Relaxed structures: In0.375Ga0.625As0.875Sb0.125/In0.25Al0.75As0.4375Sb0.5625 on InP(001)

Each layer is strained to the substrate's lattice, and an alloy is one quasirandom cell.

A superlattice of the two layers (Al18As33Ga15In15Sb15), relaxed in r2SCAN:
96
Lattice="8.3226 0 0 0 8.3226 0 0 0 36.1315" pbc="T T T"
In 4.169 0.055 0.813
Ga 4.155 4.12 0.753
In 0.026 4.216 0.827
In 8.319 8.272 0.864
As 6.129 4.16 2.247
As 2.211 4.157 2.303
As 2.098 0.007 2.43
As 6.229 0.004 2.411
Ga 6.216 2.125 3.695
Ga 2.141 6.21 3.722
Ga 6.191 6.202 3.662
Ga 2.118 2.118 3.761
As 8.295 6.14 4.973
As 8.291 2.191 5.057
As 4.201 6.235 5.118
As 4.206 2.084 5.162
Ga 4.248 4.188 6.515
Ga 8.225 4.206 6.48
Ga 4.253 8.289 6.521
In 8.241 8.291 6.499
Sb 2.068 4.23 7.966
As 6.242 4.248 7.958
Sb 2.182 8.245 8.097
As 6.144 8.226 8.074
In 6.202 2.114 9.515
Ga 6.204 6.196 9.505
In 2.114 2.126 9.725
Ga 2.111 6.185 9.675
As 8.284 6.225 10.918
As 4.196 6.117 11.043
As 8.263 2.075 11.114
As 4.219 2.196 11.237
Ga 4.194 4.203 12.643
In 8.295 4.203 12.603
In 4.176 8.271 12.588
In 8.304 8.26 12.588
As 2.166 4.181 14.082
As 6.159 4.185 14.139
As 2.08 8.301 14.16
As 6.239 8.297 14.178
Ga 2.098 2.098 15.485
Ga 6.226 2.075 15.492
Ga 2.094 6.22 15.507
Ga 6.231 6.242 15.526
As 4.167 2.066 16.907
As 8.318 2.086 16.857
As 0 6.221 16.873
As 4.163 6.246 16.898
Al 4.231 4.169 18.236
Al 8.246 4.151 18.23
Al 0.006 8.315 18.231
Al 4.158 8.301 18.279
As 2.062 8.262 19.63
As 6.264 8.263 19.6
As 6.241 4.215 19.654
Sb 2.077 4.206 19.755
Al 6.271 6.261 21.041
In 6.227 2.056 21.192
Al 2.043 6.393 21.215
In 2.125 1.933 21.346
Sb 4.22 6.375 22.67
Sb 8.252 6.301 22.81
As 4.229 1.932 22.875
Sb 8.281 2.056 23.053
In 4.186 4.118 24.275
Al 4.292 0.041 24.41
Al 8.29 4.245 24.478
Al 8.164 8.269 24.594
Sb 2.129 8.242 25.934
As 6.16 -0.001 26.038
Sb 2.064 4.261 26.035
Sb 6.25 4.161 26.124
Al 6.147 1.943 27.58
Al 6.133 6.377 27.56
In 2.157 2.058 27.689
Al 2.214 6.285 27.677
As 4.217 6.292 29.104
Sb 8.297 6.313 29.107
As 4.298 2.037 29.204
Sb 8.192 2.012 29.24
Al 4.293 4.194 30.463
Al 4.198 8.291 30.603
Al 8.171 4.199 30.67
Al 8.316 8.283 30.861
Sb 2.134 4.224 31.989
As 6.162 4.255 32.07
As 6.168 8.237 32.121
As 2.176 8.263 32.07
Al 6.179 6.231 33.546
In 6.115 2.1 33.628
Al 2.141 6.326 33.571
In 2.234 2.026 33.684
Sb 8.319 6.262 35.078
Sb 4.163 6.18 35.241
Sb 0.001 2.066 35.266
As 4.186 2.161 35.408
